Relaxed structures: P-3m1 MgAl2C2(0001) on Fd-3m ZnCr2O4(111)

6 cells of MgAl2C2(0001) on 2 of ZnCr2O4(111), with [1-100] along [10-1]; the film is strained by +1.2% and +0.4% in the plane and −0.2% along its normal. The learned potential PET-MAD placed the film on the substrate, for up to three pairs of terminations. DFT then relaxed up to 6 Å on each side of the interface, with the rest of the substrate held and the rest of the film rigid, and the same atoms of each slab alone.

The interface (48 Al, 48 C, 32 Cr, 24 Mg, 64 O and 16 Zn atoms), relaxed in r2SCAN+rVV10:
232
Lattice="5.8641 0 0 -0.0701 10.1971 0 0 0 57.6" pbc="T T F"
O 5.233 8.032 7.238
Zn 5.697 6.668 8.449
Cr 4.554 9.121 8.458
Zn 1.64 0.892 9.275
O 3.168 10.058 9.395
O 5.789 10.15 9.545
O 1.576 2.715 9.624
O 0.268 5.208 9.558
O 4.422 2.58 9.705
O 1.437 7.649 9.798
O 4.448 7.759 9.808
Cr 0.04 3.511 10.437
Cr 4.555 0.925 10.702
Cr 2.942 8.467 10.735
Cr 2.971 3.265 10.768
Cr 1.333 6.044 10.866
Cr 0.021 8.537 10.865
O 1.609 4.336 11.678
O 4.461 4.139 11.808
O 4.41 9.461 11.764
O 3.169 1.748 11.92
O 5.846 1.849 11.866
O 2.799 6.896 11.928
O 1.524 9.264 11.894
O 0.125 6.954 12.046
Zn 4.387 5.942 12.542
Zn 1.53 0.914 12.574
Cr 4.547 2.618 13.112
Cr 1.54 7.726 13.19
Zn 1.574 4.322 13.702
Zn 4.46 9.435 13.734
O 4.502 1.076 14.396
O -0.018 3.402 14.424
O 3.16 3.383 14.396
O 1.535 6.175 14.396
O 0.193 8.481 14.396
O 2.88 8.501 14.424
O 1.57 0.914 14.51
O 4.467 6.012 14.51
Cr 0.105 1.768 15.552
Cr 3.037 1.768 15.552
Cr 4.486 4.317 15.552
Cr 0.07 6.866 15.552
Cr 3.002 6.866 15.552
Cr 1.519 9.415 15.552
O 4.504 2.621 16.594
O 1.537 7.72 16.594
O 0.228 0.133 16.68
O 2.915 0.152 16.709
O 1.572 2.459 16.709
O 3.125 5.231 16.68
O 5.812 5.251 16.709
O 4.469 7.557 16.709
Zn 1.536 4.306 17.351
Zn 4.433 9.405 17.351
Cr 1.554 0.904 17.951
Cr 4.451 6.003 17.951
Zn 4.468 2.6 18.551
Zn 1.501 7.699 18.551
O 0.193 1.656 19.193
O 2.88 1.676 19.221
O 4.432 4.448 19.193
O 3.09 6.754 19.193
O 5.777 6.774 19.221
O 1.465 9.546 19.193
O 1.5 4.285 19.307
O 4.397 9.384 19.307
Cr 0.07 0.041 20.35
Cr 3.002 0.041 20.35
Cr 1.519 2.59 20.35
Cr 0.035 5.139 20.35
Cr 2.967 5.139 20.35
Cr 4.416 7.689 20.35
O 1.537 0.895 21.392
O 4.434 5.993 21.392
O 4.469 0.732 21.506
O 0.158 3.504 21.478
O 2.845 3.524 21.506
O 1.502 5.831 21.506
O 3.055 8.603 21.478
O 5.742 8.623 21.506
Zn 1.47 7.677 22.129
Zn 4.43 2.589 22.206
Cr 4.398 9.381 22.707
Cr 1.455 4.272 22.771
Zn 1.591 0.944 23.348
Zn 4.412 5.958 23.338
O 4.397 7.812 23.907
O 5.784 10.15 23.89
O 0.09 5.011 24.038
O 2.809 5.031 24.021
O 3.102 10.196 23.965
O 1.435 2.765 24.065
O 1.502 7.636 24.058
O 4.357 2.62 24.201
Cr 0.007 8.496 25.038
Cr 4.649 0.855 25.054
Cr 1.444 5.967 25.14
Cr 3.001 8.554 25.067
Cr 2.893 3.549 25.211
Cr 5.831 3.411 25.303
O 4.51 9.434 26
O 1.45 9.233 26.092
O 1.435 4.312 26.19
O 2.843 6.896 26.179
O 0.015 1.728 26.26
O 0.131 6.9 26.286
O 4.143 3.996 26.633
Zn 4.399 5.993 27.039
Zn 1.101 0.501 27.241
Cr 1.626 7.774 27.408
O 3.097 8.831 27.968
Al 3.522 3.853 28.596
Al 3.511 0.214 28.949
Al 0.436 2.35 28.964
Al 0.52 5.59 29.04
C 1.489 0.629 29.246
C 4.39 5.699 29.162
Al 3.574 7.586 29.166
C 4.384 2.163 29.41
C 1.536 3.944 29.449
Al 0.424 9.105 29.404
C 1.449 7.323 29.452
C 4.507 9.068 30.105
Mg 2.557 2.321 30.819
Mg 2.552 5.497 30.926
Mg 5.282 0.718 31.108
Mg 5.425 3.859 31.101
Mg 5.48 7.315 31.238
Mg 2.624 8.992 31.347
C 0.569 2.219 32.643
C 3.525 3.928 32.62
C 0.571 5.61 32.647
C 3.552 0.519 32.723
C 3.533 7.313 32.709
C 0.639 8.987 32.727
Al 1.589 0.55 33.114
Al 4.474 2.233 33.149
Al 1.568 3.91 33.084
Al 4.479 5.611 33.136
Al 4.536 9.036 33.135
Al 1.582 7.275 33.158
Al 3.559 0.516 34.861
Al 0.615 2.216 34.861
Al 3.535 3.915 34.861
Al 0.592 5.615 34.861
Al 3.512 7.314 34.861
Al 0.568 9.014 34.861
C 1.602 0.52 35.321
C 4.522 2.22 35.321
C 1.579 3.919 35.321
C 4.499 5.619 35.321
C 1.555 7.319 35.321
C 4.476 9.018 35.321
Mg 5.513 0.517 36.876
Mg 2.569 2.217 36.876
Mg 5.489 3.916 36.876
Mg 2.546 5.616 36.876
Mg 5.466 7.315 36.876
Mg 2.522 9.015 36.876
C 3.56 0.513 38.43
C 0.616 2.212 38.43
C 3.537 3.912 38.43
C 0.593 5.612 38.43
C 3.513 7.311 38.43
C 0.57 9.011 38.43
Al 1.603 0.517 38.89
Al 4.524 2.217 38.89
Al 1.58 3.916 38.89
Al 4.5 5.616 38.89
Al 1.557 7.315 38.89
Al 4.477 9.015 38.89
Al 3.559 0.516 40.608
Al 0.615 2.216 40.608
Al 3.535 3.915 40.608
Al 0.592 5.615 40.608
Al 3.512 7.314 40.608
Al 0.568 9.014 40.608
C 1.602 0.52 41.069
C 4.522 2.22 41.069
C 1.579 3.919 41.069
C 4.499 5.619 41.069
C 1.555 7.319 41.069
C 4.476 9.018 41.069
Mg 5.513 0.517 42.623
Mg 2.569 2.217 42.623
Mg 5.489 3.916 42.623
Mg 2.546 5.616 42.623
Mg 5.466 7.315 42.623
Mg 2.522 9.015 42.623
C 3.56 0.513 44.177
C 0.616 2.212 44.177
C 3.537 3.912 44.177
C 0.593 5.612 44.177
C 3.513 7.311 44.177
C 0.57 9.011 44.177
Al 1.603 0.517 44.637
Al 4.524 2.217 44.637
Al 1.58 3.916 44.637
Al 4.5 5.616 44.637
Al 1.557 7.315 44.637
Al 4.477 9.015 44.637
Al 3.562 0.511 46.362
Al 0.619 2.211 46.362
Al 3.539 3.91 46.362
Al 0.595 5.61 46.362
Al 3.516 7.309 46.362
Al 0.572 9.009 46.362
C 1.604 0.515 46.82
C 4.525 2.215 46.82
C 1.581 3.914 46.82
C 4.501 5.614 46.82
C 1.557 7.313 46.82
C 4.478 9.013 46.82
Mg 5.521 0.5 48.373
Mg 2.578 2.2 48.373
Mg 5.498 3.899 48.373
Mg 2.554 5.599 48.373
Mg 5.475 7.298 48.373
Mg 2.531 8.998 48.373
C 3.575 0.489 49.964
C 0.632 2.188 49.964
C 3.552 3.888 49.964
C 0.608 5.587 49.964
C 3.529 7.287 49.964
C 0.585 8.986 49.964
Al 1.62 0.491 50.385
Al 4.541 2.191 50.385
Al 1.597 3.89 50.385
Al 4.517 5.59 50.385
Al 1.574 7.29 50.385
Al 4.494 8.989 50.385

The strained slab of P-3m1 MgAl2C2(0001) alone (48 Al, 48 C and 24 Mg atoms), relaxed in r2SCAN+rVV10:
120
Lattice="5.8641 0 0 -0.0701 10.1971 0 0 0 34.56" pbc="T T F"
Al 3.526 0.57 6.649
Al 0.583 2.269 6.65
Al 3.503 3.969 6.649
Al 0.559 5.668 6.65
Al 3.479 7.368 6.65
Al 0.535 9.067 6.65
C 1.57 0.573 7.065
C 4.49 2.272 7.066
C 1.547 3.972 7.065
C 4.467 5.671 7.066
C 1.523 7.371 7.066
C 4.443 9.07 7.066
Mg 5.488 0.559 8.646
Mg 2.544 2.258 8.646
Mg 5.464 3.958 8.646
Mg 2.521 5.657 8.646
Mg 5.441 7.357 8.646
Mg 2.498 9.056 8.646
C 3.542 0.543 10.212
C 0.598 2.243 10.212
C 3.519 3.942 10.212
C 0.575 5.642 10.212
C 3.495 7.342 10.212
C 0.552 9.041 10.212
Al 1.585 0.548 10.667
Al 4.505 2.248 10.667
Al 1.562 3.947 10.667
Al 4.482 5.647 10.667
Al 1.538 7.346 10.667
Al 4.459 9.046 10.667
Al 3.543 0.543 12.393
Al 0.599 2.243 12.393
Al 3.519 3.942 12.393
Al 0.576 5.642 12.393
Al 3.496 7.341 12.393
Al 0.552 9.041 12.393
C 1.586 0.547 12.853
C 4.506 2.247 12.853
C 1.563 3.946 12.853
C 4.483 5.646 12.853
C 1.539 7.345 12.853
C 4.46 9.045 12.853
Mg 5.497 0.544 14.408
Mg 2.553 2.244 14.408
Mg 5.473 3.943 14.408
Mg 2.53 5.643 14.408
Mg 5.45 7.342 14.408
Mg 2.506 9.042 14.408
C 3.544 0.54 15.962
C 0.6 2.239 15.962
C 3.521 3.939 15.962
C 0.577 5.638 15.962
C 3.497 7.338 15.962
C 0.553 9.037 15.962
Al 1.587 0.544 16.422
Al 4.508 2.243 16.422
Al 1.564 3.943 16.422
Al 4.484 5.642 16.422
Al 1.541 7.342 16.422
Al 4.461 9.041 16.422
Al 3.543 0.543 18.14
Al 0.599 2.243 18.14
Al 3.519 3.942 18.14
Al 0.576 5.642 18.14
Al 3.496 7.341 18.14
Al 0.552 9.041 18.14
C 1.586 0.547 18.601
C 4.506 2.247 18.601
C 1.563 3.946 18.601
C 4.483 5.646 18.601
C 1.539 7.345 18.601
C 4.46 9.045 18.601
Mg 5.497 0.544 20.155
Mg 2.553 2.244 20.155
Mg 5.473 3.943 20.155
Mg 2.53 5.643 20.155
Mg 5.45 7.342 20.155
Mg 2.506 9.042 20.155
C 3.544 0.54 21.709
C 0.6 2.239 21.709
C 3.521 3.939 21.709
C 0.577 5.638 21.709
C 3.497 7.338 21.709
C 0.553 9.037 21.709
Al 1.587 0.544 22.169
Al 4.508 2.243 22.169
Al 1.564 3.943 22.169
Al 4.484 5.642 22.169
Al 1.541 7.342 22.169
Al 4.461 9.041 22.169
Al 3.546 0.538 23.893
Al 0.603 2.238 23.893
Al 3.523 3.937 23.893
Al 0.579 5.637 23.893
Al 3.5 7.336 23.893
Al 0.556 9.036 23.893
C 1.588 0.542 24.352
C 4.508 2.241 24.352
C 1.565 3.941 24.352
C 4.485 5.641 24.352
C 1.541 7.34 24.352
C 4.462 9.04 24.352
Mg 5.505 0.527 25.905
Mg 2.562 2.227 25.905
Mg 5.482 3.926 25.905
Mg 2.538 5.626 25.905
Mg 5.459 7.325 25.905
Mg 2.515 9.025 25.905
C 3.56 0.516 27.496
C 0.616 2.215 27.496
C 3.536 3.915 27.496
C 0.592 5.614 27.496
C 3.513 7.314 27.496
C 0.569 9.013 27.496
Al 1.604 0.518 27.917
Al 4.525 2.218 27.917
Al 1.581 3.917 27.917
Al 4.501 5.617 27.917
Al 1.558 7.316 27.917
Al 4.478 9.016 27.917

The interface (48 Al, 48 C, 32 Cr, 24 Mg, 64 O and 16 Zn atoms), relaxed in r2SCAN+rVV10:
232
Lattice="5.8641 0 0 -0.0701 10.1971 0 0 0 57.6" pbc="T T F"
O 0.058 9.345 7.198
Zn 1.468 9.624 8.38
Cr 4.679 9.455 8.45
O 3.112 10.088 9.22
Zn 4.53 6.019 9.375
O 4.503 7.901 9.628
O 0.239 5.099 9.71
O 2.951 5.098 9.697
O 1.54 7.857 9.745
O 0.04 0.064 9.78
O 4.553 2.707 9.85
Cr 1.589 6.083 10.573
Cr 4.622 1.05 10.792
Cr 3.173 3.622 10.837
Cr 3 8.611 10.756
Cr 0.026 3.643 10.868
Cr 0.09 8.624 10.864
O 1.604 4.24 11.762
O 4.399 9.502 11.786
O 3.19 1.887 11.88
O 0.224 6.989 11.926
O 2.877 6.978 11.902
O 0.03 1.939 11.982
O 1.566 9.312 11.973
O 4.515 4.251 12.083
Zn 1.618 0.969 12.588
Zn 4.483 6.139 12.625
Cr 4.515 2.629 13.222
Cr 1.561 7.716 13.179
Zn 1.569 4.321 13.758
Zn 4.46 9.427 13.778
O 4.502 1.076 14.442
O 3.16 3.383 14.442
O 1.535 6.175 14.442
O 0.193 8.481 14.442
O -0.018 3.402 14.47
O 2.88 8.501 14.47
O 1.57 0.914 14.557
O 4.467 6.012 14.557
Cr 0.105 1.768 15.599
Cr 3.037 1.768 15.599
Cr 4.486 4.317 15.599
Cr 0.07 6.866 15.599
Cr 3.002 6.866 15.599
Cr 1.519 9.415 15.599
O 4.504 2.621 16.641
O 1.537 7.72 16.641
O 0.228 0.133 16.727
O 3.125 5.231 16.727
O 2.915 0.152 16.755
O 1.572 2.459 16.755
O 5.812 5.251 16.755
O 4.469 7.557 16.755
Zn 1.536 4.306 17.398
Zn 4.433 9.405 17.398
Cr 1.554 0.904 17.997
Cr 4.451 6.003 17.997
Zn 4.468 2.6 18.597
Zn 1.501 7.699 18.597
O 0.193 1.656 19.239
O 4.432 4.448 19.239
O 3.09 6.754 19.239
O 1.465 9.546 19.239
O 2.88 1.676 19.268
O 5.777 6.774 19.268
O 1.5 4.285 19.354
O 4.397 9.384 19.354
Cr 0.07 0.041 20.396
Cr 3.002 0.041 20.396
Cr 1.519 2.59 20.396
Cr 0.035 5.139 20.396
Cr 2.967 5.139 20.396
Cr 4.416 7.689 20.396
O 1.537 0.895 21.438
O 4.434 5.993 21.438
O 0.158 3.504 21.524
O 3.055 8.603 21.524
O 4.469 0.732 21.552
O 2.845 3.524 21.552
O 1.502 5.831 21.552
O 5.742 8.623 21.552
Zn 1.466 7.679 22.187
Zn 4.425 2.572 22.25
Cr 1.492 4.271 22.776
Cr 4.381 9.386 22.783
Zn 1.49 0.777 23.37
Zn 4.395 5.945 23.415
O 1.482 2.67 23.98
O 0.123 4.971 24.029
O 4.367 7.819 23.972
O 3.037 10.167 24.024
O 2.835 4.928 24.105
O 1.449 7.622 24.118
O 5.673 10.172 24.053
O 4.352 2.544 24.239
Cr 0.083 3.267 25.141
Cr -0.034 8.519 25.13
Cr 2.923 8.553 25.124
Cr 2.807 3.254 25.241
Cr 1.464 5.886 25.166
Cr 4.416 0.831 25.32
O 1.433 4.161 26.155
O 0.08 6.87 26.215
O 2.864 6.924 26.15
O 4.4 9.29 26.196
O 5.782 1.798 26.264
O 1.429 9.239 26.292
O 3.118 1.738 26.617
Zn 1.364 0.863 27.063
Zn 4.368 6.685 27.331
Cr 1.475 7.582 27.4
O 1.722 5.841 28.04
Al 3.338 1.508 28.656
Al 0.269 3.06 29.124
Al 2.926 4.829 29.058
Al 0.151 9.829 29.106
C 1.309 1.31 29.186
Al 0.436 6.135 29.268
Al 3.295 8.249 29.26
C 4.27 6.468 29.375
C 1.237 8.142 29.409
C 4.149 3.147 29.465
C 4.129 9.969 29.604
C 1.199 4.532 30.132
Mg 2.213 10.03 30.988
Mg 4.999 1.303 31.114
Mg 2.337 2.979 31.092
Mg 5.099 4.516 31.178
Mg 5.235 8.041 31.21
Mg 2.207 6.282 31.343
C 3.19 1.241 32.684
C 0.27 6.357 32.746
C 3.192 7.999 32.702
C 0.221 9.726 32.693
C 0.226 2.896 32.778
C 3.215 4.636 32.757
Al 1.219 4.596 33.137
Al 4.119 9.725 33.146
Al 1.227 1.238 33.168
Al 4.166 2.929 33.225
Al 4.193 6.327 33.209
Al 1.242 8.069 33.183
Al 3.215 1.228 34.909
Al 0.271 2.927 34.909
Al 3.192 4.627 34.909
Al 0.248 6.326 34.909
Al 3.168 8.026 34.909
Al 0.225 9.725 34.909
C 1.258 1.232 35.369
C 4.179 2.931 35.369
C 1.235 4.631 35.369
C 4.155 6.33 35.369
C 1.212 8.03 35.369
C 4.132 9.729 35.369
Mg 5.169 1.229 36.923
Mg 2.225 2.928 36.923
Mg 5.146 4.628 36.923
Mg 2.202 6.327 36.923
Mg 5.123 8.027 36.923
Mg 2.179 9.726 36.923
C 3.216 1.224 38.478
C 0.273 2.924 38.478
C 3.193 4.623 38.478
C 0.249 6.323 38.478
C 3.17 8.023 38.478
C 0.226 9.722 38.478
Al 1.26 1.229 38.938
Al 4.18 2.928 38.938
Al 1.236 4.628 38.938
Al 4.157 6.327 38.938
Al 1.213 8.027 38.938
Al 4.133 9.726 38.938
Al 3.215 1.228 40.656
Al 0.271 2.927 40.656
Al 3.192 4.627 40.656
Al 0.248 6.326 40.656
Al 3.168 8.026 40.656
Al 0.225 9.725 40.656
C 1.258 1.232 41.116
C 4.179 2.931 41.116
C 1.235 4.631 41.116
C 4.155 6.33 41.116
C 1.212 8.03 41.116
C 4.132 9.729 41.116
Mg 5.169 1.229 42.671
Mg 2.225 2.928 42.671
Mg 5.146 4.628 42.671
Mg 2.202 6.327 42.671
Mg 5.123 8.027 42.671
Mg 2.179 9.726 42.671
C 3.216 1.224 44.225
C 0.273 2.924 44.225
C 3.193 4.623 44.225
C 0.249 6.323 44.225
C 3.17 8.023 44.225
C 0.226 9.722 44.225
Al 1.26 1.229 44.685
Al 4.18 2.928 44.685
Al 1.236 4.628 44.685
Al 4.157 6.327 44.685
Al 1.213 8.027 44.685
Al 4.133 9.726 44.685
Al 3.219 1.223 46.409
Al 0.275 2.922 46.409
Al 3.196 4.622 46.409
Al 0.252 6.321 46.409
Al 3.172 8.021 46.409
Al 0.228 9.72 46.409
C 1.261 1.227 46.867
C 4.181 2.926 46.867
C 1.237 4.626 46.867
C 4.158 6.325 46.867
C 1.214 8.025 46.867
C 4.134 9.724 46.867
Mg 5.178 1.212 48.421
Mg 2.234 2.911 48.421
Mg 5.155 4.611 48.421
Mg 2.211 6.31 48.421
Mg 5.131 8.01 48.421
Mg 2.188 9.709 48.421
C 3.232 1.2 50.012
C 0.288 2.9 50.012
C 3.209 4.599 50.012
C 0.265 6.299 50.012
C 3.185 7.998 50.012
C 0.242 9.698 50.012
Al 1.277 1.203 50.433
Al 4.197 2.902 50.433
Al 1.253 4.602 50.433
Al 4.174 6.301 50.433
Al 1.23 8.001 50.433
Al 4.15 9.7 50.433
